Relaxed crystal structures

TiAl3 (I4/mmm), relaxed in r2SCAN:
{"group": "I4/mmm", "cell": {"a": 3.876, "c": 16.557}, "sites": [["Ti", "4e", 0, 0, 0.1192], ["Al", "4c", 0, 0.5, 0], ["Al", "4d", 0, 0.5, 0.25], ["Al", "4e", 0, 0, 0.375]]}
